Relaxed point defects in CdSrCaF6 (P4/nmm)

Each is one defect in a periodic cell, named by the atoms that it adds and removes. Nearby atoms may have rearranged, and its site needn't be the most stable one. Unless it was free, the lattice is the bulk crystal's, which may come from another functional.

F in place of one Cd atom (Ca10Cd9F61Sr10, charge -2, atomic moments summing to 0.9 μB), loosely relaxed in r2SCAN:
90
Lattice="-3.9087 -7.8174 0 -7.8174 3.9087 0 3.9087 0 -16.6892" pbc="T T T"
Cd -2.926 -2.917 -15.409
Cd 0.958 -2.929 -15.406
Cd -2.917 0.969 -15.405
Cd 0.969 0.956 -15.407
F -1.283 -6.867 -13.976
F -2.933 -4.896 -14.041
F 0.948 -4.581 -13.971
F -4.568 -2.915 -13.969
F -1.102 -2.92 -14.029
F 0.955 -1.099 -14.03
F -2.916 -0.854 -14.026
F -4.892 0.974 -14.037
F -0.861 0.959 -14.031
F -2.912 2.622 -13.973
Sr -0.942 -4.961 -12.587
Sr -4.929 -4.822 -12.588
F -6.841 -2.94 -12.586
Sr -4.956 -1.024 -12.592
Sr -0.981 -0.979 -12.571
Sr -4.825 2.969 -12.588
F -2.936 -4.89 -11.05
F -0.977 -2.941 -11.043
F -2.94 -0.989 -11.04
F 0.977 -0.98 -11.045
F -4.892 0.971 -11.044
F -0.988 0.977 -11.045
F -1.043 -6.854 -10.942
F -6.837 -4.955 -10.937
F -4.832 -2.929 -10.938
F -6.853 -0.924 -10.938
Ca -6.847 -2.938 -9.765
Ca -2.966 -6.837 -9.727
Ca -2.91 -2.949 -9.723
Ca -2.948 0.941 -9.721
Ca -6.837 0.998 -9.722
F -2.939 -4.895 -8.355
F -0.997 0.964 -8.35
F -6.852 -4.897 -8.316
F -8.804 -2.936 -8.324
F -4.892 -2.941 -8.315
F -0.973 -2.937 -8.342
F -6.843 -0.983 -8.315
F -2.939 -1 -8.341
F 0.966 -0.972 -8.35
F -4.893 0.966 -8.343
Ca -4.904 -4.885 -7.023
Ca -0.975 -4.899 -7.022
Ca -4.901 -0.994 -7.012
Ca -0.988 -0.987 -7.018
Ca -4.887 2.928 -7.022
F -2.941 -4.884 -5.694
F -8.794 -2.942 -5.676
F -0.987 -2.94 -5.665
F -2.942 -0.987 -5.665
F -4.898 0.967 -5.666
F -0.998 0.968 -5.692
F -6.852 2.912 -5.691
F -6.85 -4.895 -5.65
F -4.898 -2.941 -5.647
F -6.85 -0.991 -5.647
Sr -2.943 -6.847 -4.198
Sr -2.938 -2.94 -4.154
Sr -6.854 0.966 -4.154
Sr -2.945 0.97 -4.153
Sr -6.851 -2.944 -4.143
F -4.885 -6.841 -2.761
F -2.935 -4.908 -2.762
F -8.824 -2.951 -2.755
F -6.863 2.936 -2.762
F -6.851 -4.898 -2.686
F -4.888 -2.945 -2.693
F -0.988 -2.94 -2.69
F -6.859 -0.99 -2.692
F -2.936 -0.98 -2.699
F -4.904 0.974 -2.699
Cd -4.889 -4.937 -1.289
Cd -8.802 -4.842 -1.284
Cd -8.847 -0.986 -1.286
Cd -4.892 -0.981 -1.336
Cd -0.938 -0.977 -1.286
F -2.982 -4.687 -0.152
F -5.087 -6.889 -0.149
F -8.599 -2.886 -0.147
F -6.798 2.728 -0.149
F -6.841 -4.887 -0.029
F -4.976 -2.898 -0.043
F -2.97 -1.069 -0.043
F -6.805 -0.889 -0.039
F -4.797 0.942 -0.045
F -8.797 0.974 -0.031

Sr in place of one F atom (Ca10Cd10F59Sr11, charge +1), loosely relaxed in r2SCAN:
90
Lattice="-3.9087 -7.8174 0 -7.8174 3.9087 0 3.9087 0 -16.6892" pbc="T T T"
F -2.968 -1.198 -16.659
F -1.075 0.824 -16.651
F -4.635 1.214 -16.662
F -0.987 -6.764 -16.648
F -3.149 -4.716 -16.613
F -0.838 -2.984 -16.583
F 0.873 -0.961 -16.618
F -6.219 -4.517 -16.456
F -6.249 -1.188 -16.506
Cd 1.053 -2.924 -15.275
Cd 0.951 0.983 -15.286
Cd -2.797 -2.928 -15.191
Cd -2.87 0.982 -15.238
Cd -6.903 -2.909 -14.933
F -4.823 -2.918 -14.052
F -2.896 -4.886 -13.958
F -2.883 -0.953 -13.961
F 1.002 -0.974 -13.97
F -4.863 0.965 -13.993
F -0.943 0.999 -13.969
F -1.045 -6.836 -13.896
F -0.914 -2.921 -13.914
F -6.849 -0.925 -13.894
F -2.948 2.894 -13.895
Sr -4.858 -4.881 -12.477
Sr -4.85 -0.969 -12.481
Sr -0.94 -0.956 -12.467
Sr -0.983 -4.866 -12.422
Sr -4.903 2.909 -12.445
F -0.973 -6.844 -11.003
F -6.826 -4.882 -11.018
F -2.932 -4.877 -10.997
F -4.876 -2.922 -11.044
F -0.973 -2.913 -10.994
F -6.818 -0.977 -11.011
F -2.91 -0.971 -11.02
F 0.985 -0.98 -10.991
F -4.876 0.965 -11.011
F -0.961 0.993 -11.018
Ca -2.93 -6.841 -9.675
Ca -6.838 -2.93 -9.699
Ca -2.937 -2.927 -9.689
Ca -6.833 0.972 -9.683
Ca -2.92 0.974 -9.695
F -6.841 -4.888 -8.37
F -2.937 -4.884 -8.36
F -8.79 -2.932 -8.354
F -4.893 -2.931 -8.37
F -0.979 -2.939 -8.359
F -6.841 -0.977 -8.357
F -2.942 -0.984 -8.365
F 0.977 -0.985 -8.357
F -4.878 0.968 -8.363
F -0.981 0.968 -8.364
Ca -4.915 -4.873 -7.075
Ca -0.966 -4.872 -7.069
Ca -4.899 -0.987 -7.052
Ca -1.003 -1.007 -7.075
Ca -4.865 2.912 -7.079
F -6.853 -4.897 -5.688
F -2.946 -4.879 -5.742
F -8.779 -2.938 -5.719
F -4.929 -2.943 -5.696
F -0.999 -2.944 -5.686
F -6.854 -0.976 -5.69
F -2.946 -1.014 -5.712
F -4.889 0.971 -5.713
F -0.999 0.966 -5.743
F -6.847 2.909 -5.743
Sr -2.935 -6.847 -4.45
Sr -2.936 0.926 -4.274
Sr -6.839 0.992 -4.261
Sr -2.989 -2.961 -4.247
Sr -6.872 -2.922 -4.225
F -6.885 -4.943 -2.785
F -3.06 -4.921 -2.758
F -0.998 -2.834 -2.786
F -3.095 -1.034 -2.764
F -0.933 0.725 -2.807
F -4.881 0.835 -2.776
F -4.965 -2.921 -2.71
F -6.81 -0.93 -2.75
F -6.612 2.962 -2.737
F -8.753 -2.788 -2.574
Cd -8.655 -5.265 -1.387
Cd -1.362 -1.058 -1.368
Cd -5.2 -4.67 -1.277
Sr -10.764 -2.905 -1.33
Cd -4.943 -1.062 -1.308
Cd -8.537 -0.638 -1.349

Sr in place of one F atom (Ca10Cd10F59Sr11, charge +3), loosely relaxed in r2SCAN:
90
Lattice="-3.9087 -7.8174 0 -7.8174 3.9087 0 3.9087 0 -16.6892" pbc="T T T"
F -0.866 -3.056 -16.651
F -2.857 -1.189 -16.652
F -0.985 0.821 -16.662
F -1.039 -6.455 -16.6
F -3.287 -4.723 -16.568
F -6.126 -0.687 -16.63
F -6.33 -4.324 -16.474
Cd -2.805 -2.951 -15.166
Cd 0.988 -2.91 -15.244
Cd -2.837 0.878 -15.199
Cd 0.929 0.952 -15.241
Cd -6.927 -3.022 -14.8
F -4.83 -2.962 -14.121
F -4.885 0.914 -14.13
F -2.896 -4.919 -13.998
F -0.915 -2.959 -13.962
F -6.888 -1.008 -14.002
F -2.896 -1.02 -13.971
F 0.967 -1.003 -14.025
F -0.947 0.945 -13.981
F -1.088 -6.91 -13.92
F -2.956 2.78 -13.91
Sr -4.877 -0.997 -12.485
Sr -4.857 -4.934 -12.447
Sr -1.002 -4.907 -12.41
Sr -0.958 -1.006 -12.428
Sr -4.937 2.839 -12.427
F -6.847 -4.922 -11.055
F -4.899 -2.957 -11.083
F -6.837 -1.017 -11.055
F -0.992 -6.895 -11.03
F -2.942 -4.918 -11.009
F -0.993 -2.961 -11.014
F -2.939 -1.006 -11.046
F 0.967 -1.024 -10.996
F -4.901 0.913 -11.035
F -0.975 0.947 -11.019
Ca -2.944 -6.874 -9.662
Ca -6.859 -2.961 -9.708
Ca -2.956 -2.956 -9.691
Ca -6.854 0.934 -9.674
Ca -2.942 0.943 -9.692
F -6.87 -4.911 -8.384
F -2.959 -4.911 -8.371
F -4.916 -2.956 -8.382
F -1.002 -2.964 -8.369
F -6.864 -1.011 -8.37
F -2.961 -1.011 -8.372
F -4.899 0.945 -8.372
F -1.001 0.947 -8.355
F -8.81 -2.958 -8.338
F 0.955 -1.014 -8.346
Ca -4.942 -4.889 -7.103
Ca -0.993 -4.899 -7.089
Ca -4.912 -1.016 -7.081
Ca -1.028 -1.025 -7.096
Ca -4.89 2.897 -7.094
F -2.997 -4.884 -5.76
F -6.875 -4.894 -5.683
F -4.937 -2.951 -5.669
F -0.998 -2.963 -5.7
F -6.872 -1.004 -5.687
F -2.964 -1.014 -5.692
F -1.064 0.946 -5.71
F -4.908 0.956 -5.724
F -6.866 2.905 -5.705
F -8.814 -2.951 -5.632
Sr -3.02 -6.84 -4.476
Sr -2.957 -2.96 -4.298
Sr -6.862 -2.943 -4.251
Sr -3.004 0.943 -4.303
Sr -6.834 0.962 -4.333
F -2.369 -4.963 -2.947
F -7.083 -4.939 -2.788
F -0.93 -2.731 -2.819
F -6.669 -0.998 -2.765
F -4.864 -3.108 -2.669
F -3.037 -0.984 -2.724
F -4.965 0.908 -2.703
F -4.91 -6.646 -2.603
F -6.874 3.191 -2.543
F -8.494 -2.904 -1.842
Cd -1.186 -0.956 -1.485
Cd -8.342 -0.542 -1.417
Cd -8.847 -5.189 -1.346
Cd -5.507 -4.68 -1.288
Cd -4.843 -1.08 -1.319
Sr -10.739 -2.525 -1.211
F -8.092 1.383 -0.212
F -2.837 -0.996 -0.007

Sr in place of one F atom (Ca10Cd10F59Sr11, charge -1), loosely relaxed in r2SCAN:
90
Lattice="-3.9087 -7.8174 0 -7.8174 3.9087 0 3.9087 0 -16.6892" pbc="T T T"
F -4.043 -4.099 -16.499
F -0.82 -3.849 -16.403
F -4.501 -1.31 -15.933
Cd 0.593 0.479 -15.617
Sr -6.049 -3.16 -15.543
Cd -2.595 -2.575 -15.413
Cd -3.048 0.904 -15.361
Cd -1.178 -5.853 -15.324
Cd 1.111 -3.125 -15.347
F 1.137 -1.148 -14.151
F -2.643 -4.443 -14.08
F -6.873 -1.212 -14.059
F -1.015 0.986 -14.142
F -4.857 0.94 -13.966
F -2.868 2.883 -14.029
F -0.628 -2.907 -13.851
F -2.757 -0.873 -13.849
F -4.645 -2.944 -13.713
F -2.612 -6.754 -12.646
Sr -4.586 -5 -12.554
Sr -4.825 3.043 -12.553
Sr -4.752 -0.967 -12.472
Sr -0.72 -0.87 -12.499
Sr -0.932 -4.832 -12.351
F -6.662 -4.872 -11.113
F -4.739 1.046 -11.057
F -4.725 -2.919 -10.968
F -0.835 -2.855 -10.977
F -6.699 -0.924 -11.012
F -2.776 -0.936 -11.023
F -2.8 -4.775 -10.877
F -8.513 -2.915 -10.938
F 1.156 -1.021 -10.948
F -0.859 0.988 -10.938
Ca -2.758 -6.824 -9.747
Ca -6.632 -2.943 -9.688
Ca -2.785 -2.858 -9.659
Ca -6.684 0.998 -9.677
Ca -2.794 1.024 -9.729
F -6.676 -4.875 -8.374
F -6.682 -0.97 -8.367
F -2.786 -0.92 -8.364
F 1.135 -0.949 -8.352
F -4.737 0.995 -8.373
F -2.771 -4.871 -8.329
F -8.631 -2.921 -8.336
F -4.717 -2.912 -8.307
F -0.818 -2.907 -8.339
F -0.815 1.003 -8.346
Ca -4.724 -4.889 -7.019
Ca -0.834 -4.872 -7.047
Ca -4.744 -0.952 -7.035
Ca -0.822 -0.94 -7.045
Ca -4.726 2.944 -7.049
F -2.796 -0.96 -5.752
F -6.693 -4.877 -5.705
F -2.776 -4.883 -5.706
F -8.624 -2.926 -5.694
F -4.771 -2.915 -5.676
F -0.855 -2.913 -5.712
F -6.702 -0.969 -5.724
F -4.752 0.993 -5.722
F -0.82 0.983 -5.684
F -6.684 2.934 -5.732
Sr -2.736 -6.863 -4.231
Sr -6.717 -2.898 -4.208
Sr -2.815 -2.887 -4.238
Sr -2.806 0.95 -4.212
Sr -6.731 0.979 -4.236
F -2.783 -4.851 -2.898
F -2.73 -0.983 -2.874
F -4.649 -6.916 -2.831
F -6.761 -4.851 -2.85
F -6.909 -0.964 -2.809
F -4.789 0.826 -2.825
F -6.618 2.9 -2.848
F -4.785 -2.943 -2.678
F -0.865 -2.884 -2.725
F -8.689 -2.943 -2.542
Cd -4.774 -4.979 -1.67
Cd -8.686 -5.138 -1.577
Cd -8.747 -0.885 -1.436
Cd -1.124 -0.928 -1.381
Cd -5.393 -1.286 -0.978
F -2.398 1.284 -0.915
F -2.913 -5.435 -0.419
F -3.124 -1.41 -0.197
F -7.061 3.006 -0.23
F -8.809 1.038 -0.052
F -5.198 1.037 -0.091

Sr in place of one F atom (Ca10Cd10F59Sr11, charge +2, atomic moments summing to 0.5 μB), loosely relaxed in r2SCAN:
90
Lattice="-3.9087 -7.8174 0 -7.8174 3.9087 0 3.9087 0 -16.6892" pbc="T T T"
F -3.188 -4.638 -16.682
F 1.009 -0.974 -16.667
F -1.044 -6.476 -16.632
F -0.705 -3.099 -16.648
F -1.027 0.789 -16.645
F -6.194 -4.474 -16.421
F -6.066 -1.221 -16.441
Cd 1.092 -2.913 -15.258
Cd 0.993 0.966 -15.275
Cd -2.734 -2.958 -15.176
Cd -2.816 0.991 -15.2
Cd -6.81 -2.908 -14.855
F -2.85 -4.914 -14.003
F -4.743 -2.929 -14.034
F -2.845 -0.955 -14
F 1.032 -0.971 -13.993
F -4.826 0.969 -14.038
F -0.893 0.996 -13.972
F -0.983 -6.855 -13.922
F -0.865 -2.923 -13.945
F -6.815 -0.915 -13.897
F -2.904 2.885 -13.876
Sr -4.808 -0.955 -12.465
Sr -0.915 -0.965 -12.453
Sr -4.811 -4.896 -12.446
Sr -0.96 -4.87 -12.412
Sr -4.883 2.901 -12.426
F -4.86 -2.92 -11.054
F -0.961 -6.848 -11.011
F -6.8 -4.884 -11.023
F -2.902 -4.884 -10.992
F -0.96 -2.919 -11.005
F -6.793 -0.981 -11.024
F -2.883 -0.969 -11.023
F 1.003 -0.983 -10.987
F -4.862 0.965 -11.013
F -0.944 0.982 -11.009
Ca -2.926 -6.845 -9.659
Ca -6.834 -2.931 -9.695
Ca -2.931 -2.926 -9.685
Ca -6.833 0.97 -9.677
Ca -2.918 0.975 -9.685
F -6.861 -4.888 -8.37
F -2.955 -4.883 -8.353
F -8.796 -2.934 -8.354
F -4.897 -2.931 -8.377
F -0.986 -2.936 -8.361
F -6.86 -0.98 -8.365
F -2.955 -0.983 -8.366
F -4.888 0.971 -8.365
F -0.988 0.969 -8.35
F 0.959 -0.986 -8.338
Ca -4.938 -4.873 -7.087
Ca -0.995 -4.873 -7.083
Ca -4.921 -0.985 -7.071
Ca -1.024 -1.004 -7.074
Ca -4.895 2.917 -7.082
F -6.889 -4.891 -5.688
F -2.986 -4.891 -5.723
F -8.848 -2.932 -5.708
F -4.978 -2.941 -5.708
F -1.04 -2.94 -5.685
F -6.895 -0.968 -5.704
F -2.982 -1.009 -5.711
F -4.934 0.974 -5.716
F -1.038 0.968 -5.715
F -6.882 2.922 -5.693
Sr -2.99 -6.835 -4.414
Sr -3.048 -2.965 -4.288
Sr -6.928 -2.905 -4.269
Sr -2.994 0.934 -4.302
Sr -6.873 0.974 -4.287
F -7.009 -4.915 -2.796
F -1.065 -2.967 -2.812
F -3.085 -1.039 -2.78
F -6.797 -0.941 -2.757
F -4.923 0.849 -2.76
F -4.945 -6.978 -2.694
F -3.239 -4.878 -2.667
F -5.026 -2.899 -2.73
F -8.859 -2.754 -2.581
F -6.834 2.932 -2.572
Cd -1.287 -1.137 -1.49
Cd -5.294 -4.658 -1.388
Cd -4.828 2.538 -1.369
Cd -4.88 -1.081 -1.322
Cd -8.452 -0.683 -1.327
Sr -10.819 -2.843 -1.249
F -8.371 1.22 -0.056
F -6.776 -1.329 -0.023

Ca in place of one F atom (Ca11Cd10F59Sr10, charge +1), loosely relaxed in r2SCAN:
90
Lattice="-3.9087 -7.8174 0 -7.8174 3.9087 0 3.9087 0 -16.6892" pbc="T T T"
F -2.934 -1.206 -16.661
F -1.088 0.871 -16.662
F -3.131 -4.73 -16.626
F -6.326 -4.432 -16.605
F -0.787 -3.013 -16.607
F -6.247 -1.358 -16.603
F 0.909 -0.911 -16.635
F -4.702 1.144 -16.634
Cd 1.072 -2.886 -15.275
Cd 0.96 1.001 -15.307
Cd -2.773 -2.938 -15.204
Cd -2.877 0.949 -15.248
Cd -6.886 -2.91 -14.987
F -4.813 -2.923 -14.065
F -2.882 -4.885 -13.963
F -2.875 -0.969 -13.957
F 1.015 -0.956 -13.97
F -4.846 0.97 -13.97
F -0.937 0.993 -13.976
F -1.025 -6.831 -13.935
F -0.895 -2.915 -13.924
F -6.829 -0.918 -13.943
F -2.928 2.894 -13.946
Sr -4.848 -4.884 -12.492
Sr -4.844 -0.972 -12.488
Sr -0.929 -0.956 -12.469
Sr -4.885 2.919 -12.459
Sr -0.965 -4.865 -12.443
F -0.962 -6.837 -11.007
F -6.815 -4.88 -11.027
F -2.919 -4.878 -11.007
F -4.871 -2.927 -11.043
F -0.962 -2.917 -10.998
F -6.808 -0.979 -11.016
F -2.905 -0.973 -11.018
F 1 -0.976 -10.993
F -4.87 0.969 -11.015
F -0.957 0.995 -11.016
Ca -2.926 -6.839 -9.677
Ca -6.834 -2.93 -9.696
Ca -2.932 -2.931 -9.692
Ca -6.828 0.974 -9.684
Ca -2.921 0.973 -9.696
F -6.847 -4.889 -8.368
F -2.941 -4.886 -8.353
F -4.893 -2.932 -8.361
F -0.979 -2.941 -8.357
F -6.844 -0.979 -8.352
F -2.947 -0.987 -8.358
F -4.879 0.965 -8.357
F -0.983 0.966 -8.357
F -8.791 -2.933 -8.345
F 0.972 -0.984 -8.348
Ca -4.922 -4.873 -7.068
Ca -0.972 -4.871 -7.06
Ca -1.012 -1.012 -7.066
Ca -4.874 2.907 -7.069
Ca -4.904 -0.987 -7.036
F -6.864 -4.895 -5.681
F -2.96 -4.878 -5.721
F -8.798 -2.937 -5.698
F -4.941 -2.946 -5.677
F -1.012 -2.945 -5.674
F -6.867 -0.976 -5.678
F -2.956 -1.019 -5.691
F -4.901 0.97 -5.697
F -1.017 0.962 -5.732
F -6.857 2.907 -5.722
Sr -2.96 -6.848 -4.429
Sr -2.949 0.93 -4.255
Sr -2.995 -2.966 -4.222
Sr -6.891 -2.923 -4.213
Sr -6.854 0.988 -4.243
F -6.898 -4.926 -2.782
F -1.011 -2.881 -2.771
F -4.904 0.873 -2.768
F -4.846 -6.964 -2.747
F -3.049 -4.955 -2.685
F -4.961 -2.925 -2.708
F -6.824 -0.955 -2.749
F -3.054 -1.017 -2.745
F -6.765 3.003 -2.67
F -8.835 -2.869 -2.484
Cd -8.686 -5.204 -1.395
Ca -10.814 -2.893 -1.389
Cd -1.281 -1.067 -1.361
Cd -5.187 -4.694 -1.299
Cd -4.915 -1.043 -1.302
Cd -8.54 -0.693 -1.337
F -4.816 -6.694 -0.036

Ca in place of one F atom (Ca11Cd10F59Sr10, charge +3), loosely relaxed in r2SCAN:
90
Lattice="-3.9087 -7.8174 0 -7.8174 3.9087 0 3.9087 0 -16.6892" pbc="T T T"
F -3.098 -4.722 -16.679
F -0.663 -3.074 -16.67
F 1.048 -0.905 -16.679
F -1.058 0.84 -16.679
F -0.883 -6.52 -16.639
F -6.107 -1.347 -16.56
F -6.255 -4.4 -16.55
Cd 0.995 0.99 -15.265
Cd -2.75 -2.958 -15.177
Cd 1.065 -2.868 -15.223
Cd -2.832 0.973 -15.204
Cd -6.852 -2.896 -14.916
F -4.775 -2.927 -14.12
F -4.839 0.976 -14.079
F -1.007 -6.843 -13.953
F -2.86 -4.899 -14.031
F -0.884 -2.908 -13.973
F -2.859 -0.958 -14.035
F -6.831 -0.897 -13.982
F 1.017 -0.948 -14.019
F -0.906 1 -14.017
F -2.921 2.893 -13.969
Sr -4.832 -4.888 -12.466
Sr -4.831 -0.962 -12.485
Sr -0.965 -4.864 -12.418
Sr -0.931 -0.954 -12.448
Sr -4.886 2.914 -12.435
F -6.811 -4.88 -11.051
F -4.869 -2.92 -11.077
F -6.801 -0.979 -11.051
F -0.966 -6.841 -11.022
F -2.915 -4.881 -11.015
F -0.966 -2.912 -11.019
F -2.903 -0.969 -11.045
F 0.998 -0.977 -11.005
F -4.87 0.966 -11.043
F -0.956 0.994 -11.025
Ca -2.932 -6.842 -9.663
Ca -6.839 -2.929 -9.698
Ca -2.938 -2.929 -9.691
Ca -6.837 0.972 -9.683
Ca -2.927 0.975 -9.692
F -6.864 -4.888 -8.372
F -4.901 -2.934 -8.375
F -0.991 -2.94 -8.356
F -6.862 -0.98 -8.365
F -2.957 -0.985 -8.364
F -4.891 0.97 -8.365
F -2.956 -4.885 -8.345
F -8.801 -2.935 -8.336
F 0.956 -0.986 -8.336
F -0.993 0.966 -8.344
Ca -4.939 -4.877 -7.092
Ca -0.994 -4.879 -7.082
Ca -4.92 -0.988 -7.077
Ca -1.025 -1.007 -7.079
Ca -4.898 2.915 -7.084
F -6.889 -4.896 -5.669
F -2.99 -4.896 -5.685
F -4.967 -2.948 -5.68
F -1.04 -2.947 -5.66
F -6.891 -0.981 -5.678
F -2.981 -1.013 -5.682
F -4.933 0.969 -5.693
F -1.04 0.961 -5.681
F -6.881 2.917 -5.667
F -8.844 -2.935 -5.644
Sr -3.001 -6.851 -4.4
Sr -3.032 -2.961 -4.275
Sr -6.902 -2.927 -4.259
Sr -2.996 0.938 -4.29
Sr -6.876 0.968 -4.285
F -6.943 -4.923 -2.752
F -1.06 -2.967 -2.763
F -4.989 -2.912 -2.683
F -6.817 -0.964 -2.735
F -3.064 -1.019 -2.733
F -4.941 0.894 -2.724
F -4.925 -6.909 -2.586
F -3.118 -4.927 -2.558
F -6.928 2.98 -2.504
F -8.851 -2.911 -2.347
Cd -1.249 -1.124 -1.484
Cd -8.711 -5.197 -1.385
Cd -5.205 -4.693 -1.376
Ca -10.833 -2.863 -1.299
Cd -4.884 -1.046 -1.33
Cd -8.488 -0.728 -1.339
F -8.421 1.186 -0.064
F -6.779 -1.332 -0.036

Ca in place of one F atom (Ca11Cd10F59Sr10, charge -1), loosely relaxed in r2SCAN:
90
Lattice="-3.9087 -7.8174 0 -7.8174 3.9087 0 3.9087 0 -16.6892" pbc="T T T"
F -5.045 1.158 -16.669
F -1.269 -3.979 -16.355
F -4.107 -4.408 -16.101
Ca -5.937 -3.126 -15.852
F -4.503 -1.316 -15.827
Cd 0.56 0.372 -15.664
Cd -1.013 -6.178 -15.596
Cd 0.997 -3.254 -15.386
Cd -3.137 1.003 -15.393
Cd -2.756 -2.693 -15.317
F -7.123 -1.375 -14.227
F -2.913 2.947 -14.226
F 1.118 -1.188 -14.122
F -0.693 -2.885 -13.958
F -2.721 -0.834 -13.963
F -4.916 0.88 -13.957
F -0.854 0.992 -14.048
F -5.005 -2.927 -13.821
F -2.768 -4.222 -13.71
F -1.773 -6.704 -13.466
Sr -4.71 -4.903 -12.578
Sr -4.759 2.982 -12.584
Sr -4.722 -1.02 -12.508
Sr -0.762 -0.938 -12.517
Sr -0.883 -4.799 -12.385
F -6.679 -4.88 -11.096
F -6.657 -0.927 -11.054
F -4.711 1.01 -11.063
F -8.572 -2.918 -10.963
F -4.709 -2.937 -10.981
F -0.806 -2.849 -10.966
F -2.767 -0.957 -11.048
F 1.174 -0.95 -11.031
F -0.8 0.985 -11.004
F -2.808 -4.877 -10.931
Ca -2.736 -6.824 -9.67
Ca -6.645 -2.93 -9.68
Ca -2.764 -2.909 -9.656
Ca -6.651 1.011 -9.679
Ca -2.751 1.016 -9.715
F -6.645 -4.872 -8.366
F -6.644 -0.955 -8.404
F 1.161 -0.955 -8.368
F -2.728 -0.933 -8.373
F -4.692 1.004 -8.381
F -2.739 -4.866 -8.31
F -8.602 -2.909 -8.348
F -4.695 -2.916 -8.312
F -0.791 -2.899 -8.346
F -0.79 1.021 -8.318
Ca -0.794 -4.857 -7.004
Ca -4.648 -0.941 -7.038
Ca -0.796 -0.893 -6.985
Ca -4.707 2.941 -7.005
Ca -4.672 -4.886 -6.944
F -8.584 -2.942 -5.759
F -6.578 -0.926 -5.816
F -6.639 -4.874 -5.684
F -4.62 -2.89 -5.658
F -0.823 -2.867 -5.747
F -2.74 -0.9 -5.666
F -4.689 1.007 -5.714
F -6.702 3.001 -5.728
F -2.723 -4.857 -5.642
F -0.774 1.032 -5.529
Sr -6.633 -2.848 -4.336
Sr -6.717 0.991 -4.289
Sr -2.549 -6.747 -4.072
Sr -2.631 -2.854 -4.118
Sr -2.856 0.988 -4.05
F -8.22 -1.154 -3.706
F -5.453 2.868 -3.434
F -6.716 -4.669 -2.837
F -4.746 -2.848 -2.754
F -4.98 0.243 -2.833
F -4.54 -6.883 -2.664
F -2.787 -4.728 -2.668
F -2.574 -0.956 -2.717
F -8.368 1.334 -2.57
Cd -4.786 -4.867 -1.668
F -9.192 -2.996 -1.531
Cd -8.619 -5.247 -1.408
Cd -8.492 -0.786 -1.426
Cd -5.657 -1.268 -1.208
F -2.832 1.386 -1.09
Cd -1.22 -0.683 -1.023
F -6.853 2.897 -0.346
F -3.007 -5.145 -0.133
F -3.667 -1.596 -0.081
F -5.283 0.797 -0.012

Ca in place of one F atom (Ca11Cd10F59Sr10, charge +2, atomic moments summing to 0.5 μB), loosely relaxed in r2SCAN:
90
Lattice="-3.9087 -7.8174 0 -7.8174 3.9087 0 3.9087 0 -16.6892" pbc="T T T"
F -3.116 -4.72 -16.659
F -0.691 -3.066 -16.654
F 1.008 -0.901 -16.664
F -1.065 0.847 -16.669
F -0.879 -6.538 -16.649
F -6.284 -4.411 -16.563
F -6.123 -1.378 -16.563
Cd 0.988 0.997 -15.284
Cd -2.753 -2.953 -15.185
Cd 1.085 -2.87 -15.249
Cd -2.842 0.971 -15.218
Cd -6.863 -2.899 -14.938
F -4.785 -2.924 -14.078
F -2.865 -4.893 -13.994
F -0.883 -2.909 -13.951
F -2.864 -0.959 -13.998
F 1.021 -0.95 -13.99
F -6.825 -0.901 -13.954
F -4.835 0.979 -14.022
F -0.913 1 -13.988
F -1.011 -6.837 -13.928
F -2.918 2.897 -13.941
Sr -4.833 -4.884 -12.473
Sr -4.831 -0.961 -12.486
Sr -0.928 -0.955 -12.459
Sr -0.962 -4.859 -12.428
Sr -4.884 2.916 -12.441
F -4.87 -2.919 -11.056
F -0.965 -6.837 -11.008
F -6.81 -4.879 -11.032
F -2.914 -4.879 -11.003
F -0.965 -2.912 -11.005
F -6.802 -0.977 -11.029
F -2.901 -0.968 -11.028
F 0.999 -0.975 -10.992
F -4.87 0.969 -11.021
F -0.956 0.994 -11.014
Ca -2.932 -6.841 -9.662
Ca -6.839 -2.928 -9.694
Ca -2.937 -2.927 -9.688
Ca -6.836 0.974 -9.68
Ca -2.925 0.974 -9.689
F -6.862 -4.889 -8.37
F -4.901 -2.935 -8.37
F -0.99 -2.941 -8.357
F -6.86 -0.979 -8.36
F -2.956 -0.985 -8.361
F -4.89 0.969 -8.361
F -2.955 -4.884 -8.349
F -8.8 -2.935 -8.341
F 0.959 -0.987 -8.339
F -0.993 0.967 -8.348
Ca -4.935 -4.879 -7.081
Ca -0.994 -4.879 -7.074
Ca -4.918 -0.989 -7.064
Ca -1.022 -1.007 -7.074
Ca -4.895 2.913 -7.077
F -6.884 -4.897 -5.684
F -2.984 -4.893 -5.706
F -8.834 -2.937 -5.675
F -4.963 -2.947 -5.689
F -1.033 -2.946 -5.679
F -6.887 -0.979 -5.689
F -2.976 -1.016 -5.694
F -4.925 0.968 -5.703
F -1.035 0.959 -5.704
F -6.876 2.913 -5.691
Sr -2.988 -6.848 -4.411
Sr -3.022 -2.971 -4.26
Sr -2.982 0.937 -4.28
Sr -6.872 0.974 -4.272
Sr -6.909 -2.926 -4.247
F -6.94 -4.92 -2.776
F -1.044 -2.95 -2.787
F -6.817 -0.966 -2.755
F -3.055 -1.021 -2.755
F -4.93 0.885 -2.753
F -4.982 -2.921 -2.713
F -4.902 -6.908 -2.65
F -3.098 -4.939 -2.612
F -6.892 2.986 -2.57
F -8.869 -2.897 -2.44
Cd -1.248 -1.117 -1.45
Cd -8.712 -5.203 -1.388
Cd -5.209 -4.693 -1.361
Ca -10.83 -2.872 -1.324
Cd -4.882 -1.053 -1.318
Cd -8.497 -0.719 -1.342
F -6.79 -1.303 -0.021
F -8.483 1.16 -0.017
